Relaxed structures: Al0.75Ga0.25As0.1875P0.5625Sb0.25/Ge on Cd0.625Mg0.375S(110)

Each layer is strained to the substrate's lattice, and an alloy is one quasirandom cell.

Bulk Al0.75Ga0.25As0.1875P0.5625Sb0.25, strained in its (110) plane (12 Al, 3 As, 4 Ga, 9 P and 4 Sb atoms), relaxed in r2SCAN+rVV10:
32
Lattice="8.177 0 0 0 11.564 0 0 0 7.9288" pbc="T T T"
Al 4.035 5.865 1.023
As 6.103 10.077 1.039
P 2.075 4.404 1.054
As 6.101 4.407 1.094
Ga 0.048 5.743 1.136
P 2.079 10.063 1.055
Al 0.074 11.388 1.09
Al 4.019 11.467 1.147
Al 6.071 2.712 2.894
As 0.04 1.408 2.956
P 4.043 1.415 2.964
Al 2.107 2.9 2.972
P 0.042 7.267 2.962
P 4.051 7.281 2.965
Al 2.05 8.633 2.967
Ga 6.133 8.566 3.004
Ga 0.141 5.793 4.8
Al 4.078 11.445 4.789
P 2.088 4.41 4.88
Sb 6.109 4.398 4.899
Al 3.952 5.934 4.933
P 2.071 10.073 4.893
P 6.099 10.069 4.885
Ga 0.004 11.401 4.869
Sb 4.048 1.42 6.936
Al 2.054 3.148 6.925
Sb 0.022 7.274 6.939
P 4.04 7.281 6.947
Al 5.976 8.721 6.884
Al 2.177 8.796 6.945
Sb 0.055 1.42 6.951
Al 6.14 2.971 7.065

A superlattice of the two layers (24 Al, 6 As, 8 Ga, 64 Ge, 18 P and 8 Sb atoms), relaxed in r2SCAN:
128
Lattice="8.177 0 0 0 11.564 0 0 0 31.6987" pbc="T T T"
As 6.133 4.282 1.033
Ga 0.051 5.725 1.018
P 2.05 10.05 1.016
Al 0.065 11.437 0.979
Al 4.024 11.469 1.01
P 2.046 4.288 1.073
Al 4.037 5.705 1.089
As 6.13 10.064 1.055
Al 6.081 2.611 2.85
As 0.045 1.327 2.948
P 4.039 1.329 2.918
P 0.044 7.199 2.908
Al 2.043 8.58 2.923
Al 2.096 2.811 2.978
P 4.044 7.212 2.967
Ga 6.136 8.499 2.986
Al 4.076 11.369 4.747
Sb 6.103 4.341 4.825
Ga 0.143 5.729 4.751
Ga 0.004 11.317 4.842
P 2.09 4.349 4.854
Al 3.948 5.879 4.926
P 2.072 10.001 4.857
P 6.096 9.998 4.862
Sb 0.051 1.355 6.913
Sb 4.047 1.354 6.888
Al 2.051 3.077 6.881
Sb 0.019 7.204 6.896
P 4.04 7.214 6.931
Al 2.176 8.722 6.901
Al 5.974 8.651 6.85
Al 6.138 2.908 6.995
P 2.075 4.333 8.924
Al 4.035 5.787 8.912
P 2.076 10.001 8.926
As 6.104 10.015 8.917
As 6.1 4.331 8.963
Ga 0.048 5.669 9.018
Al 0.072 11.324 8.981
Al 4.019 11.4 9.03
Al 6.072 2.64 10.767
Al 2.106 2.828 10.825
P 0.04 7.193 10.846
P 4.052 7.208 10.844
Al 2.049 8.556 10.821
As 0.04 1.34 10.856
P 4.043 1.346 10.856
Ga 6.132 8.492 10.863
P 2.088 4.339 12.706
Ga 0.137 5.718 12.692
P 2.071 9.995 12.731
P 6.099 9.992 12.729
Al 4.08 11.353 12.666
Sb 6.108 4.318 12.776
Al 3.957 5.852 12.803
Ga 0 11.306 12.756
Al 2.053 3.069 14.728
Sb 0.039 1.36 14.82
Sb 4.061 1.358 14.806
P 4.056 7.238 14.789
Sb 0.016 7.254 14.812
Al 5.97 8.711 14.755
Al 2.192 8.754 14.791
Al 6.137 2.924 14.969
Ge 2.057 4.426 16.802
Ge 4.079 5.896 16.838
Ge 6.101 10.125 16.823
Ge 6.114 4.435 16.89
Ge 2.075 10.122 16.867
Ge 0.002 5.788 16.997
Ge 0.011 11.485 17.002
Ge 4.078 11.542 17.043
Ge 2.054 2.98 18.82
Ge 4.091 7.336 18.847
Ge 8.173 1.549 18.855
Ge 4.091 1.561 18.903
Ge 6.121 2.989 18.881
Ge 8.174 7.327 18.903
Ge 2.044 8.731 18.881
Ge 6.133 8.746 18.859
Ge 0.001 0.088 20.846
Ge 2.039 4.415 20.834
Ge 4.09 5.832 20.814
Ge 6.136 10.216 20.841
Ge 4.086 0.074 20.863
Ge 6.137 4.417 20.873
Ge 8.176 5.844 20.864
Ge 2.04 10.213 20.85
Ge 0.001 1.534 22.835
Ge 4.087 1.53 22.843
Ge 2.046 2.959 22.832
Ge 6.132 2.954 22.848
Ge 0.002 7.315 22.836
Ge 4.087 7.313 22.799
Ge 2.044 8.743 22.832
Ge 6.134 8.742 22.823
Ge 0.002 0.061 24.806
Ge 4.088 0.062 24.815
Ge 2.046 4.424 24.822
Ge 6.132 4.425 24.819
Ge 0 5.85 24.814
Ge 4.09 5.854 24.796
Ge 2.046 10.199 24.824
Ge 6.132 10.201 24.815
Ge 4.091 1.526 26.79
Ge 8.176 1.528 26.779
Ge 2.046 2.952 26.812
Ge 6.132 2.957 26.795
Ge 0 7.313 26.791
Ge 4.091 7.312 26.787
Ge 2.046 8.735 26.811
Ge 6.134 8.742 26.807
Ge 0.007 0.087 28.768
Ge 4.085 0.082 28.778
Ge 2.048 4.433 28.797
Ge 6.133 4.428 28.77
Ge 0.004 5.854 28.766
Ge 4.089 5.86 28.777
Ge 2.044 10.215 28.79
Ge 6.136 10.213 28.795
Ge 6.135 2.896 30.695
Ge 2.055 8.691 30.742
Ge 6.126 8.654 30.725
Ge 0.011 1.48 30.791
Ge 4.083 1.481 30.797
Ge 2.048 2.937 30.772
Ge 0.013 7.247 30.786
Ge 4.079 7.235 30.82
